Relaxed surfaces of VReSi4 (P6422)

Miller indices refer to the conventional cell with roughly a = 4.5 Å, c = 12.9 Å. A slab's termination, or an adsorbate's site, needn't be the most stable one. Unless it was free, the lattice is the bulk crystal's, which may come from another functional.

A (0001) slab (3 Re, 12 Si and 3 V atoms), relaxed in r2SCAN with the first 6 atoms held:
18
Lattice="4.4952 0 0 -2.2476 3.8929 0 0 0 25.3706" pbc="T T F"
Si 3.377 0.646 11.604
Re 1.124 1.946 11.604
Si -1.129 3.247 11.604
Si 1.098 0.634 13.766
V -1.124 1.946 13.766
Si 1.149 3.259 13.766
Si 1.169 0.631 7.225
Si 1.078 3.262 7.225
Re -1.124 1.946 7.476
Si 0.019 1.232 9.443
Si 2.228 2.661 9.443
V 2.248 0 9.49
Re 2.248 0 15.908
Si -0.02 1.277 15.936
Si 2.268 2.615 15.936
V 1.124 1.946 17.953
Si 3.327 0.641 18.136
Si -1.079 3.252 18.136

A (11-22) slab (15 Re, 60 Si and 15 V atoms), relaxed in r2SCAN:
90
Lattice="7.7859 0 0 0 13.7294 0 0 0 23.8112" pbc="T T F"
Si 4.455 1.71 7.25
Si 7.13 1.734 7.244
Si 0.566 8.545 7.347
Si 3.266 8.581 7.264
Si 1.479 6.211 7.442
V 5.836 8.558 7.436
Re 1.928 1.779 7.529
Si 6.408 6.065 7.487
Si 5.363 13.135 7.52
Si 2.504 12.984 7.608
Si 0.511 3.909 7.688
V 7.782 13.081 7.739
Re 3.925 6.259 7.825
Si 7.163 10.668 7.785
Si 3.302 3.795 7.915
Si 4.524 10.579 7.942
V 5.802 3.736 8.017
Re 1.935 10.562 8.104
Si 0.652 0.997 9.428
Si 3.267 0.952 9.375
Si 7.134 7.776 9.354
Re 5.841 1.016 9.468
V 1.933 7.808 9.467
Si 4.524 7.831 9.532
Si 2.602 5.399 9.707
V 3.945 12.276 9.725
Si 6.522 12.264 9.715
Re 0.029 5.359 9.759
Si 5.214 5.429 9.771
Si 1.241 12.285 9.785
Si 4.477 3.048 10.043
V 1.957 3.035 10.146
Si 0.603 9.856 10.07
Si 3.23 9.876 10.103
Si 7.186 2.996 10.163
Re 5.828 9.86 10.162
Re 1.96 0.227 11.541
Si 4.54 0.209 11.549
Si 7.146 0.194 11.543
Si 3.268 7.059 11.519
Si 0.628 7.054 11.577
V 5.855 7.056 11.551
Si 1.317 4.657 11.906
Re 3.898 4.657 11.906
Si 6.508 4.657 11.906
V 0.015 11.522 11.906
Si 2.64 11.522 11.906
Si 5.162 11.522 11.906
Si 0.628 2.26 12.234
Si 3.268 2.255 12.292
V 5.855 2.258 12.26
Re 1.96 9.087 12.271
Si 4.54 9.106 12.263
Si 7.146 9.12 12.268
Si 7.186 6.318 13.648
Re 5.828 13.184 13.649
V 1.957 6.279 13.665
Si 0.603 13.188 13.741
Si 3.23 13.168 13.708
Si 4.477 6.266 13.768
Si 5.214 3.885 14.04
Si 1.241 10.758 14.026
Si 2.602 3.916 14.104
Re 0.029 3.955 14.052
V 3.945 10.768 14.086
Si 6.522 10.78 14.096
V 1.933 1.506 14.345
Si 4.524 1.483 14.279
Re 5.841 8.298 14.343
Si 0.652 8.317 14.383
Si 3.267 8.363 14.436
Si 7.134 1.538 14.457
Re 1.935 12.482 15.708
V 5.802 5.578 15.794
Si 3.302 5.519 15.897
Si 4.524 12.464 15.869
Re 3.925 3.055 15.986
Si 7.163 12.376 16.026
Si 0.511 5.405 16.123
V 7.782 9.963 16.073
Si 2.504 10.06 16.203
Si 6.408 3.249 16.324
Re 1.928 7.535 16.282
Si 5.363 9.908 16.291
V 5.836 0.756 16.375
Si 1.479 3.103 16.369
Si 3.266 0.733 16.547
Si 0.566 0.769 16.464
Si 4.455 7.604 16.561
Si 7.13 7.58 16.567

A (10-12) slab (12 Re, 48 Si and 12 V atoms), relaxed in r2SCAN:
72
Lattice="4.4952 0 0 0 15.1298 0 0 0 27.9172" pbc="T T F"
Si 1.196 5.416 7.277
Si 1.034 7.785 7.283
Si 2.348 2.496 7.84
Si 0.013 10.101 7.799
Si 3.423 7.176 8.231
Si 1.027 14.699 8.335
Re 3.385 4.741 8.503
V 1.072 12.226 8.495
V 0.033 1.792 8.926
Re 2.246 9.331 8.986
Si 1.136 3.982 9.384
Si 3.372 11.54 9.412
V 1.126 6.51 9.6
Re 3.394 14.049 9.598
Si 2.258 1.111 9.865
Si 4.463 8.669 9.967
Si 3.366 3.283 10.57
Si 1.04 10.84 10.585
Si 1.14 13.378 10.626
Si 3.307 5.798 10.664
Si 0.013 0.36 11.235
Si 2.25 8.003 11.179
Re 1.138 2.539 11.697
Si 1.143 5.088 11.697
Si 3.391 12.653 11.693
V 3.375 10.141 11.752
Re 4.488 7.284 12.318
V 2.26 14.838 12.32
Si 3.377 1.9 12.813
V 3.372 4.406 12.836
Re 1.137 11.974 12.843
Si 1.15 9.457 12.871
Si 2.237 6.604 13.393
Si 0.004 14.177 13.379
Si 1.088 3.732 13.946
Si 1.121 1.224 13.951
Si 3.336 8.796 13.971
Si 3.368 11.305 13.966
Si 4.484 5.925 14.524
Si 2.252 13.481 14.539
Si 3.397 3.072 15.046
Re 3.384 0.554 15.074
V 1.124 8.122 15.081
Si 1.129 10.629 15.104
Re 2.241 5.244 15.599
V 0.013 12.82 15.597
V 1.128 2.388 16.165
Si 3.391 7.44 16.221
Re 3.386 9.989 16.221
Si 1.144 15.005 16.224
Si 0.003 4.526 16.739
Si 2.261 12.169 16.682
Si 3.287 1.688 17.333
Si 1.06 6.73 17.253
Si 1.119 9.245 17.347
Si 3.387 14.28 17.291
Si 2.215 3.86 17.951
Si 0.01 11.418 18.052
V 3.374 6.019 18.317
Re 1.147 13.609 18.319
Si 1.124 0.988 18.505
Si 3.383 8.546 18.533
Re 4.494 3.197 18.931
V 2.281 10.737 18.991
V 3.32 0.302 19.423
Re 1.137 7.788 19.414
Si 3.275 12.959 19.582
Si 1.175 5.353 19.687
Si 2.261 2.428 20.118
Si 0.101 10.033 20.077
Si 3.282 4.744 20.634
Si 3.443 7.113 20.64

A (11-21) slab (15 Re, 60 Si and 15 V atoms), relaxed in r2SCAN with the first 36 atoms held:
90
Lattice="7.7859 0 0 3.8929 13.1659 0 0 0 25.2891" pbc="T T F"
Re 3.893 5.624 10.602
Si 6.495 5.624 10.602
Si 9.077 5.624 10.602
Re 1.946 1.171 10.971
Si 4.538 1.17 10.977
Si 7.14 1.172 10.965
V 5.839 3.302 11.34
Si 8.42 3.306 11.315
Si 3.259 3.297 11.365
V 3.893 12.015 11.709
Si 6.518 12.015 11.709
Si 9.054 12.015 11.709
Si 4.527 7.558 12.104
Si 7.152 7.567 12.053
V 9.732 7.562 12.078
Re 5.839 9.693 12.447
Si 8.431 9.694 12.442
Si 3.247 9.692 12.453
Si 2.602 5.24 12.816
Si 5.184 5.24 12.816
Re 7.786 5.24 12.816
Si 0.646 0.786 13.191
Si 3.247 0.788 13.18
Re 5.839 0.787 13.186
Si 4.527 2.922 13.529
V 1.946 2.918 13.555
Si 7.152 2.913 13.58
Si 5.161 11.631 13.924
V 7.786 11.631 13.924
Si 10.411 11.631 13.924
Si 3.259 7.183 14.268
V 5.839 7.179 14.293
Si 8.42 7.174 14.318
Si 4.538 9.31 14.656
Si 7.14 9.308 14.668
Re 9.732 9.309 14.662
Si 6.511 12.652 7.158
Si 9.045 12.996 7.216
V 3.875 12.795 7.366
Si 7.156 8.364 7.643
Si 4.442 8.327 7.71
V 9.704 8.376 7.78
Si 3.238 10.491 7.836
Si 8.399 10.505 7.951
Re 5.811 10.432 8.139
Si 5.345 6.021 8.216
Si 2.495 5.933 8.258
Si 0.588 1.624 8.609
Re 7.798 6.139 8.558
Si 3.248 1.565 8.685
Si 4.428 3.759 8.841
Re 5.824 1.581 8.888
V 1.922 3.682 9.139
Si 7.19 3.719 9.05
Si 10.409 12.377 9.441
V 7.773 12.409 9.502
Si 5.128 12.467 9.456
Si 3.227 7.913 9.805
V 5.815 7.947 9.908
Si 8.405 7.979 9.969
Si 4.491 10.091 10.181
Si 7.114 10.094 10.208
Re 9.709 10.089 10.254
Re 3.924 4.905 15.033
Si 9.103 4.851 15.032
Si 6.501 4.896 15.079
Re 1.948 0.408 15.368
Si 4.52 0.372 15.439
Si 7.14 0.405 15.401
Si 8.424 2.514 15.66
V 5.834 2.557 15.718
Si 3.252 2.579 15.803
V 3.879 11.244 16.139
Si 9.143 11.118 16.42
Si 6.415 11.24 16.418
V 9.69 6.812 16.483
Si 7.194 6.773 16.576
Re 5.785 8.816 16.65
Si 4.386 6.693 16.827
Si 3.208 8.93 16.947
Si 8.327 8.921 16.957
Re 7.827 4.358 17.077
Re 5.869 0.166 17.427
Si 5.375 4.474 17.425
Si 2.519 4.578 17.364
Si 7.2 13.141 17.694
Si 4.581 13.159 17.663
V 1.972 2.134 17.846
Si 4.47 2.182 17.877
Si 7.223 2.144 17.981
